Relaxed structures from a DFT study of the ligand transfer F* + BCl3 → Cl* + BFCl2, which hands Cl to a top Si atom (originally bonded to 3 N and 1 F) on β-Si3N4(0001) with 6.0 F and 6.0 NH per nm²

They can include metastable forms and reference structures, such as a clean host or a free molecule. Learned potentials proposed many of the starting structures, and made any amorphous part.

A slab (F9H27N60Si45), relaxed in r2SCAN+rVV10 with the first 60 atoms held:
141
Lattice="13.1581 0 0 -6.5791 11.3953 0 0 0 25" pbc="T T F"
H 10.907 0.976 6
H 6.859 1.361 6
H 1.971 1.461 6
H 4.328 4.775 6
H 0.28 5.159 6
H 8.55 5.26 6
H -2.251 8.573 6
H 6.859 8.958 6
H 1.971 9.058 6
H 4.546 1.866 6.36
H -0.657 2.727 6.36
H 9.269 3.005 6.359
H -2.033 5.664 6.36
H 5.922 6.525 6.36
H 2.689 6.803 6.359
H 4.546 9.463 6.36
H -0.657 10.323 6.36
H -3.89 10.602 6.359
N 8.772 0 7.197
Si 10.487 0.212 7.197
Si 7.731 1.379 7.197
Si 1.52 2.207 7.197
N -0.203 2.392 7.197
N 4.609 2.426 7.197
N 8.752 2.779 7.197
N 2.193 3.798 7.197
Si 3.908 4.011 7.197
Si 1.152 5.177 7.197
Si 8.099 6.006 7.197
N -1.97 6.225 7.197
N 6.376 6.191 7.197
N 2.173 6.577 7.197
N -4.386 7.597 7.197
Si -2.672 7.809 7.197
Si 7.731 8.975 7.197
Si 1.52 9.804 7.197
N -0.203 9.989 7.197
N 4.609 10.023 7.197
N -4.406 10.375 7.197
N 4.386 0 8.649
N 10.985 1.02 8.649
N 1.97 1.372 8.649
N 6.783 1.406 8.649
Si 5.059 1.591 8.649
Si -1.152 2.42 8.649
Si 9.251 3.586 8.649
N -2.193 3.799 8.649
N 4.406 4.818 8.649
N 0.203 5.205 8.649
N 8.549 5.171 8.649
Si -1.52 5.389 8.649
Si 5.427 6.218 8.649
Si 2.672 7.384 8.649
N 4.386 7.597 8.649
N -2.173 8.617 8.649
N 1.97 8.969 8.649
N 6.782 9.003 8.649
Si 5.059 9.188 8.649
Si -1.152 10.017 8.649
Si -3.908 11.183 8.649
N 8.772 0 10.104
Si 10.488 0.202 10.092
Si 7.738 1.385 10.092
Si 1.51 2.211 10.092
N -0.218 2.387 10.104
N 4.623 2.417 10.104
N 8.754 2.795 10.104
N 2.193 3.798 10.104
Si 3.91 4.001 10.092
Si 1.16 5.184 10.092
Si 8.089 6.009 10.092
N -1.958 6.214 10.104
N 6.361 6.184 10.104
N 2.176 6.592 10.104
N -4.386 7.597 10.104
Si -2.67 7.799 10.092
Si 7.739 8.982 10.092
Si 1.51 9.808 10.092
N -0.218 9.984 10.104
N 4.621 10.013 10.104
N -4.403 10.391 10.104
N 10.949 1.029 11.535
N 1.996 1.399 11.535
N 6.793 1.371 11.536
N 4.37 4.827 11.536
N 0.214 5.169 11.536
N 8.575 5.197 11.536
N -2.209 8.626 11.536
N 1.996 8.995 11.536
N 6.792 8.968 11.535
Si 5.076 1.589 11.571
Si -1.162 2.406 11.57
Si 9.244 3.602 11.57
Si -1.503 5.387 11.57
Si 5.417 6.204 11.57
Si 2.665 7.4 11.57
Si 5.076 9.186 11.57
Si -1.162 10.003 11.57
Si -3.914 11.199 11.57
N 4.386 0 11.673
N -2.193 3.798 11.673
N 4.386 7.597 11.673
N -0.14 2.352 12.945
N 4.612 2.501 12.945
N 8.686 2.744 12.945
N 6.439 6.151 12.945
N -1.967 6.299 12.945
N 2.107 6.542 12.945
N -0.14 9.949 12.945
N 4.613 10.098 12.945
N -4.472 10.341 12.945
Si 10.464 0.231 12.98
Si 7.726 1.35 12.981
Si 1.547 2.218 12.981
Si 3.885 4.029 12.981
Si 1.147 5.149 12.98
Si 8.126 6.016 12.981
Si -2.694 7.828 12.98
Si 7.726 8.947 12.98
Si 1.547 9.814 12.981
N 8.772 0 13.132
N 2.193 3.798 13.133
N -4.386 7.597 13.133
H 4.641 1.979 13.812
H -0.607 2.59 13.811
H 9.123 3.031 13.812
H -1.937 5.778 13.812
H 5.973 6.388 13.812
H 2.546 6.827 13.812
H 4.642 9.576 13.812
H -0.607 10.183 13.812
H -4.035 10.627 13.812
F 10.924 1.073 14.254
F 6.767 1.327 14.254
F 2.047 1.398 14.254
F 4.345 4.871 14.254
F 0.188 5.125 14.254
F 8.625 5.197 14.254
F -2.234 8.67 14.254
F 6.767 8.924 14.254
F 2.046 8.995 14.254

A slab (BCl3F9H27N60Si45), relaxed in r2SCAN+rVV10 with the first 60 atoms held:
145
Lattice="13.1581 0 0 -6.5791 11.3953 0 0 0 25" pbc="T T F"
H 10.907 0.976 6
H 6.859 1.361 6
H 1.971 1.461 6
H 4.328 4.775 6
H 0.28 5.159 6
H 8.55 5.26 6
H -2.251 8.573 6
H 6.859 8.958 6
H 1.971 9.058 6
H 4.546 1.866 6.36
H -0.657 2.727 6.36
H 9.269 3.005 6.359
H -2.033 5.664 6.36
H 5.922 6.525 6.36
H 2.689 6.803 6.359
H 4.546 9.463 6.36
H -0.657 10.323 6.36
H -3.89 10.602 6.359
N 8.772 0 7.197
Si 10.487 0.212 7.197
Si 7.731 1.379 7.197
Si 1.52 2.207 7.197
N -0.203 2.392 7.197
N 4.609 2.426 7.197
N 8.752 2.779 7.197
N 2.193 3.798 7.197
Si 3.908 4.011 7.197
Si 1.152 5.177 7.197
Si 8.099 6.006 7.197
N -1.97 6.225 7.197
N 6.376 6.191 7.197
N 2.173 6.577 7.197
N -4.386 7.597 7.197
Si -2.672 7.809 7.197
Si 7.731 8.975 7.197
Si 1.52 9.804 7.197
N -0.203 9.989 7.197
N 4.609 10.023 7.197
N -4.406 10.375 7.197
N 4.386 0 8.649
N 10.985 1.02 8.649
N 1.97 1.372 8.649
N 6.783 1.406 8.649
Si 5.059 1.591 8.649
Si -1.152 2.42 8.649
Si 9.251 3.586 8.649
N -2.193 3.799 8.649
N 4.406 4.818 8.649
N 0.203 5.205 8.649
N 8.549 5.171 8.649
Si -1.52 5.389 8.649
Si 5.427 6.218 8.649
Si 2.672 7.384 8.649
N 4.386 7.597 8.649
N -2.173 8.617 8.649
N 1.97 8.969 8.649
N 6.782 9.003 8.649
Si 5.059 9.188 8.649
Si -1.152 10.017 8.649
Si -3.908 11.183 8.649
N 8.772 0 10.103
Si 10.488 0.202 10.092
Si 7.738 1.385 10.092
Si 1.51 2.21 10.092
N -0.218 2.388 10.103
N 4.622 2.415 10.105
N 8.755 2.794 10.103
N 2.194 3.798 10.104
Si 3.91 4 10.093
Si 1.16 5.183 10.092
Si 8.089 6.01 10.092
N -1.959 6.214 10.104
N 6.36 6.185 10.104
N 2.178 6.592 10.104
N -4.386 7.597 10.104
Si -2.67 7.799 10.092
Si 7.739 8.983 10.092
Si 1.51 9.808 10.092
N -0.218 9.985 10.105
N 4.62 10.012 10.104
N -4.402 10.391 10.103
N 10.95 1.028 11.535
N 1.992 1.396 11.537
N 6.793 1.371 11.537
N 4.37 4.826 11.537
N 0.215 5.17 11.536
N 8.575 5.198 11.535
N -2.208 8.624 11.537
N 1.995 8.995 11.536
N 6.794 8.971 11.535
Si 5.076 1.588 11.573
Si -1.164 2.407 11.568
Si 9.245 3.603 11.568
Si -1.502 5.388 11.569
Si 5.417 6.203 11.571
Si 2.665 7.4 11.571
Si 5.077 9.186 11.57
Si -1.162 10.003 11.572
Si -3.914 11.197 11.571
N 4.385 -0.001 11.673
N -2.193 3.799 11.668
N 4.387 7.596 11.673
N -0.145 2.356 12.943
N 4.61 2.497 12.947
N 8.692 2.745 12.942
N 6.439 6.149 12.945
N -1.966 6.297 12.944
N 2.108 6.542 12.945
N -0.142 9.95 12.947
N 4.613 10.098 12.944
N -4.467 10.336 12.946
Si 10.465 0.23 12.98
Si 7.732 1.352 12.978
Si 1.541 2.22 12.977
Si 3.886 4.026 12.982
Si 1.148 5.149 12.981
Si 8.126 6.015 12.981
Si -2.693 7.825 12.982
Si 7.727 8.945 12.98
Si 1.545 9.815 12.981
N 8.773 0 13.131
N 2.193 3.797 13.134
N -4.385 7.595 13.135
H 4.63 1.971 13.814
H -0.611 2.594 13.81
H 9.121 3.037 13.811
H -1.931 5.776 13.812
H 5.973 6.389 13.811
H 2.547 6.827 13.812
H 4.642 9.576 13.811
H -0.614 10.174 13.815
H -3.975 10.572 13.8
F 6.754 8.908 14.245
F 10.925 1.071 14.254
F 6.784 1.341 14.258
F 2.023 1.4 14.259
F 4.343 4.87 14.255
F 0.189 5.126 14.254
F 8.625 5.194 14.254
F -2.231 8.664 14.255
F 2.046 8.996 14.255
Cl 4.534 0.328 15.987
Cl -4.66 10.321 16.524
B 2.937 0.323 16.702
Cl 2.402 1.698 17.614

A slab (BCl3F9H27N60Si45), relaxed in r2SCAN+rVV10 with the first 60 atoms held:
145
Lattice="13.1581 0 0 -6.5791 11.3953 0 0 0 25" pbc="T T F"
H 10.907 0.976 6
H 6.859 1.361 6
H 1.971 1.461 6
H 4.328 4.775 6
H 0.28 5.159 6
H 8.55 5.26 6
H -2.251 8.573 6
H 6.859 8.958 6
H 1.971 9.058 6
H 4.546 1.866 6.36
H -0.657 2.727 6.36
H 9.269 3.005 6.359
H -2.033 5.664 6.36
H 5.922 6.525 6.36
H 2.689 6.803 6.359
H 4.546 9.463 6.36
H -0.657 10.323 6.36
H -3.89 10.602 6.359
N 8.772 0 7.197
Si 10.487 0.212 7.197
Si 7.731 1.379 7.197
Si 1.52 2.207 7.197
N -0.203 2.392 7.197
N 4.609 2.426 7.197
N 8.752 2.779 7.197
N 2.193 3.798 7.197
Si 3.908 4.011 7.197
Si 1.152 5.177 7.197
Si 8.099 6.006 7.197
N -1.97 6.225 7.197
N 6.376 6.191 7.197
N 2.173 6.577 7.197
N -4.386 7.597 7.197
Si -2.672 7.809 7.197
Si 7.731 8.975 7.197
Si 1.52 9.804 7.197
N -0.203 9.989 7.197
N 4.609 10.023 7.197
N -4.406 10.375 7.197
N 4.386 0 8.649
N 10.985 1.02 8.649
N 1.97 1.372 8.649
N 6.783 1.406 8.649
Si 5.059 1.591 8.649
Si -1.152 2.42 8.649
Si 9.251 3.586 8.649
N -2.193 3.799 8.649
N 4.406 4.818 8.649
N 0.203 5.205 8.649
N 8.549 5.171 8.649
Si -1.52 5.389 8.649
Si 5.427 6.218 8.649
Si 2.672 7.384 8.649
N 4.386 7.597 8.649
N -2.173 8.617 8.649
N 1.97 8.969 8.649
N 6.782 9.003 8.649
Si 5.059 9.188 8.649
Si -1.152 10.017 8.649
Si -3.908 11.183 8.649
N 8.772 0.001 10.103
Si 10.488 0.202 10.092
Si 7.738 1.385 10.092
Si 1.51 2.212 10.09
N -0.218 2.388 10.104
N 4.622 2.416 10.104
N 8.755 2.794 10.104
N 2.193 3.799 10.103
Si 3.91 4.001 10.092
Si 1.16 5.184 10.092
Si 8.089 6.009 10.092
N -1.959 6.213 10.104
N 6.361 6.185 10.104
N 2.178 6.592 10.104
N -4.386 7.596 10.103
Si -2.67 7.799 10.092
Si 7.739 8.982 10.091
Si 1.51 9.809 10.092
N -0.218 9.986 10.104
N 4.62 10.013 10.104
N -4.402 10.39 10.104
N 10.949 1.029 11.535
N 1.997 1.399 11.532
N 6.792 1.371 11.536
N 4.37 4.829 11.536
N 0.214 5.17 11.536
N 8.576 5.196 11.535
N -2.209 8.626 11.536
N 1.996 8.996 11.535
N 6.792 8.968 11.533
Si 5.075 1.589 11.572
Si -1.161 2.405 11.572
Si 9.245 3.601 11.571
Si -1.503 5.387 11.571
Si 5.418 6.205 11.57
Si 2.666 7.401 11.57
Si 5.076 9.188 11.571
Si -1.162 10.003 11.571
Si -3.915 11.197 11.572
N 4.385 0 11.676
N -2.192 3.797 11.675
N 4.387 7.598 11.674
N -0.137 2.346 12.946
N 4.612 2.503 12.945
N 8.686 2.744 12.945
N 6.44 6.148 12.944
N -1.967 6.299 12.945
N 2.109 6.545 12.944
N -0.14 9.947 12.945
N 4.615 10.101 12.946
N -4.478 10.34 12.947
Si 10.464 0.233 12.982
Si 7.726 1.35 12.981
Si 1.549 2.223 12.971
Si 3.886 4.032 12.982
Si 1.147 5.153 12.981
Si 8.127 6.014 12.981
Si -2.693 7.827 12.98
Si 7.724 8.942 12.978
Si 1.547 9.815 12.98
N 8.772 0 13.132
N 2.193 3.802 13.133
N -4.385 7.595 13.132
H 4.645 1.983 13.813
H -0.598 2.579 13.819
H 9.127 3.027 13.811
H -1.937 5.777 13.812
H 5.975 6.389 13.811
H 2.544 6.833 13.812
H 4.641 9.578 13.812
H -0.606 10.183 13.813
H -4.027 10.612 13.812
F 2.076 1.397 14.235
F 6.755 8.899 14.244
F 10.919 1.082 14.251
F 6.766 1.326 14.254
F 4.344 4.873 14.255
F 0.186 5.138 14.252
F 8.627 5.196 14.254
F -2.235 8.671 14.253
F 2.049 8.996 14.253
Cl -6.351 11.217 16.388
Cl 0.228 2.837 16.542
B 1.036 1.308 16.782
Cl 2.64 1.281 17.459

A slab (BCl3F9H27N60Si45), relaxed in r2SCAN+rVV10 with the first 60 atoms held:
145
Lattice="13.1581 0 0 -6.5791 11.3953 0 0 0 25" pbc="T T F"
H 10.907 0.976 6
H 6.859 1.361 6
H 1.971 1.461 6
H 4.328 4.775 6
H 0.28 5.159 6
H 8.55 5.26 6
H -2.251 8.573 6
H 6.859 8.958 6
H 1.971 9.058 6
H 4.546 1.866 6.36
H -0.657 2.727 6.36
H 9.269 3.005 6.359
H -2.033 5.664 6.36
H 5.922 6.525 6.36
H 2.689 6.803 6.359
H 4.546 9.463 6.36
H -0.657 10.323 6.36
H -3.89 10.602 6.359
N 8.772 0 7.197
Si 10.487 0.212 7.197
Si 7.731 1.379 7.197
Si 1.52 2.207 7.197
N -0.203 2.392 7.197
N 4.609 2.426 7.197
N 8.752 2.779 7.197
N 2.193 3.798 7.197
Si 3.908 4.011 7.197
Si 1.152 5.177 7.197
Si 8.099 6.006 7.197
N -1.97 6.225 7.197
N 6.376 6.191 7.197
N 2.173 6.577 7.197
N -4.386 7.597 7.197
Si -2.672 7.809 7.197
Si 7.731 8.975 7.197
Si 1.52 9.804 7.197
N -0.203 9.989 7.197
N 4.609 10.023 7.197
N -4.406 10.375 7.197
N 4.386 0 8.649
N 10.985 1.02 8.649
N 1.97 1.372 8.649
N 6.783 1.406 8.649
Si 5.059 1.591 8.649
Si -1.152 2.42 8.649
Si 9.251 3.586 8.649
N -2.193 3.799 8.649
N 4.406 4.818 8.649
N 0.203 5.205 8.649
N 8.549 5.171 8.649
Si -1.52 5.389 8.649
Si 5.427 6.218 8.649
Si 2.672 7.384 8.649
N 4.386 7.597 8.649
N -2.173 8.617 8.649
N 1.97 8.969 8.649
N 6.782 9.003 8.649
Si 5.059 9.188 8.649
Si -1.152 10.017 8.649
Si -3.908 11.183 8.649
N 8.772 0 10.103
Si 10.488 0.202 10.092
Si 7.738 1.385 10.092
Si 1.51 2.212 10.088
N -0.218 2.388 10.103
N 4.622 2.417 10.105
N 8.755 2.794 10.104
N 2.193 3.799 10.103
Si 3.91 4.001 10.093
Si 1.16 5.184 10.092
Si 8.089 6.009 10.092
N -1.959 6.214 10.104
N 6.361 6.184 10.104
N 2.177 6.592 10.104
N -4.386 7.596 10.104
Si -2.67 7.799 10.092
Si 7.739 8.982 10.092
Si 1.51 9.808 10.092
N -0.218 9.985 10.104
N 4.62 10.012 10.104
N -4.402 10.39 10.103
N 10.949 1.029 11.535
N 1.997 1.398 11.529
N 6.793 1.371 11.537
N 4.369 4.828 11.537
N 0.214 5.169 11.536
N 8.575 5.197 11.536
N -2.208 8.626 11.536
N 1.996 8.996 11.536
N 6.793 8.969 11.536
Si 5.077 1.59 11.572
Si -1.163 2.406 11.57
Si 9.244 3.602 11.571
Si -1.502 5.388 11.571
Si 5.417 6.205 11.571
Si 2.666 7.4 11.571
Si 5.076 9.186 11.571
Si -1.161 10.003 11.571
Si -3.912 11.197 11.569
N 4.387 0 11.674
N -2.193 3.799 11.673
N 4.387 7.597 11.673
N -0.139 2.35 12.942
N 4.613 2.502 12.947
N 8.687 2.744 12.945
N 6.439 6.151 12.945
N -1.966 6.3 12.945
N 2.109 6.542 12.945
N -0.139 9.949 12.945
N 4.614 10.099 12.945
N -4.47 10.339 12.944
Si 10.466 0.232 12.982
Si 7.727 1.35 12.982
Si 1.547 2.221 12.967
Si 3.886 4.03 12.983
Si 1.147 5.15 12.982
Si 8.126 6.016 12.981
Si -2.693 7.828 12.981
Si 7.727 8.947 12.98
Si 1.548 9.815 12.981
N 8.773 0 13.133
N 2.193 3.798 13.135
N -4.386 7.597 13.133
H 4.652 1.985 13.818
H -0.598 2.583 13.814
H 9.123 3.032 13.812
H -1.931 5.78 13.813
H 5.974 6.392 13.811
H 2.544 6.829 13.813
H 4.653 9.581 13.814
H -0.606 10.184 13.813
H -4.019 10.612 13.809
F 2.058 1.381 14.228
F 10.927 1.075 14.254
F 6.767 1.328 14.255
F 4.347 4.877 14.252
F 0.185 5.129 14.253
F 8.626 5.197 14.254
F -2.235 8.671 14.253
F 6.768 8.924 14.254
F 2.048 8.995 14.254
Cl 0.264 2.593 16.66
Cl 3.26 2.915 16.78
B 1.851 1.893 16.851
Cl 2.015 0.193 17.185

A slab (ClF8H27N60Si45), relaxed in r2SCAN+rVV10 with the first 60 atoms held:
141
Lattice="13.1581 0 0 -6.5791 11.3953 0 0 0 25" pbc="T T F"
H 10.907 0.976 6
H 6.859 1.361 6
H 1.971 1.461 6
H 4.328 4.775 6
H 0.28 5.159 6
H 8.55 5.26 6
H -2.251 8.573 6
H 6.859 8.958 6
H 1.971 9.058 6
H 4.546 1.866 6.36
H -0.657 2.727 6.36
H 9.269 3.005 6.359
H -2.033 5.664 6.36
H 5.922 6.525 6.36
H 2.689 6.803 6.359
H 4.546 9.463 6.36
H -0.657 10.323 6.36
H -3.89 10.602 6.359
N 8.772 0 7.197
Si 10.487 0.212 7.197
Si 7.731 1.379 7.197
Si 1.52 2.207 7.197
N -0.203 2.392 7.197
N 4.609 2.426 7.197
N 8.752 2.779 7.197
N 2.193 3.798 7.197
Si 3.908 4.011 7.197
Si 1.152 5.177 7.197
Si 8.099 6.006 7.197
N -1.97 6.225 7.197
N 6.376 6.191 7.197
N 2.173 6.577 7.197
N -4.386 7.597 7.197
Si -2.672 7.809 7.197
Si 7.731 8.975 7.197
Si 1.52 9.804 7.197
N -0.203 9.989 7.197
N 4.609 10.023 7.197
N -4.406 10.375 7.197
N 4.386 0 8.649
N 10.985 1.02 8.649
N 1.97 1.372 8.649
N 6.783 1.406 8.649
Si 5.059 1.591 8.649
Si -1.152 2.42 8.649
Si 9.251 3.586 8.649
N -2.193 3.799 8.649
N 4.406 4.818 8.649
N 0.203 5.205 8.649
N 8.549 5.171 8.649
Si -1.52 5.389 8.649
Si 5.427 6.218 8.649
Si 2.672 7.384 8.649
N 4.386 7.597 8.649
N -2.173 8.617 8.649
N 1.97 8.969 8.649
N 6.782 9.003 8.649
Si 5.059 9.188 8.649
Si -1.152 10.017 8.649
Si -3.908 11.183 8.649
N 8.772 0 10.102
Si 10.488 0.202 10.091
Si 7.738 1.384 10.091
Si 1.511 2.206 10.103
N -0.217 2.385 10.105
N 4.62 2.415 10.104
N 8.753 2.793 10.102
N 2.193 3.794 10.104
Si 3.909 4.001 10.091
Si 1.16 5.181 10.091
Si 8.089 6.01 10.092
N -1.961 6.214 10.102
N 6.361 6.187 10.103
N 2.177 6.591 10.103
N -4.386 7.598 10.105
Si -2.669 7.799 10.092
Si 7.739 8.983 10.091
Si 1.51 9.808 10.092
N -0.218 9.984 10.104
N 4.62 10.013 10.104
N -4.404 10.394 10.102
N 10.948 1.029 11.535
N 6.793 1.368 11.535
N 4.37 4.831 11.53
N 0.21 5.172 11.532
N 8.57 5.194 11.535
N -2.205 8.621 11.536
N 1.996 8.996 11.535
N 6.791 8.967 11.533
N 1.987 1.391 11.564
Si 5.078 1.589 11.57
Si -1.169 2.41 11.565
Si 9.24 3.601 11.568
Si -1.505 5.387 11.568
Si 5.417 6.207 11.568
Si 2.665 7.401 11.569
Si 5.075 9.186 11.57
Si -1.161 10.001 11.571
Si -3.911 11.192 11.572
N 4.387 0 11.674
N 10.96 3.8 11.665
N 4.386 7.598 11.672
N -0.155 2.371 12.943
N 4.622 2.509 12.941
N 8.686 2.742 12.943
N 6.435 6.15 12.945
N -1.966 6.295 12.945
N 2.104 6.548 12.943
N -0.14 9.948 12.946
N 4.614 10.099 12.944
N -4.447 10.304 12.93
Si 10.464 0.231 12.98
Si 7.726 1.349 12.98
Si 1.531 2.228 13.008
Si 3.886 4.033 12.974
Si 1.145 5.155 12.976
Si 8.122 6.007 12.983
Si -2.695 7.822 12.979
Si 7.726 8.931 12.975
Si 1.547 9.814 12.981
N 8.772 -0.001 13.132
N 2.194 3.808 13.106
N 8.772 7.583 13.135
H 4.661 1.995 13.812
H -0.631 2.568 13.814
H 9.12 3.032 13.811
H -1.941 5.77 13.81
H 5.968 6.386 13.811
H 2.538 6.834 13.812
H 4.649 9.579 13.812
H -0.605 10.19 13.812
H -3.946 10.528 13.781
F 6.766 8.918 14.248
F 10.925 1.072 14.254
F 6.767 1.326 14.253
F 4.338 4.873 14.251
F 0.193 5.127 14.254
F 8.618 5.184 14.255
F -2.239 8.668 14.252
F 2.048 8.996 14.254
Cl 2.054 1.337 14.801
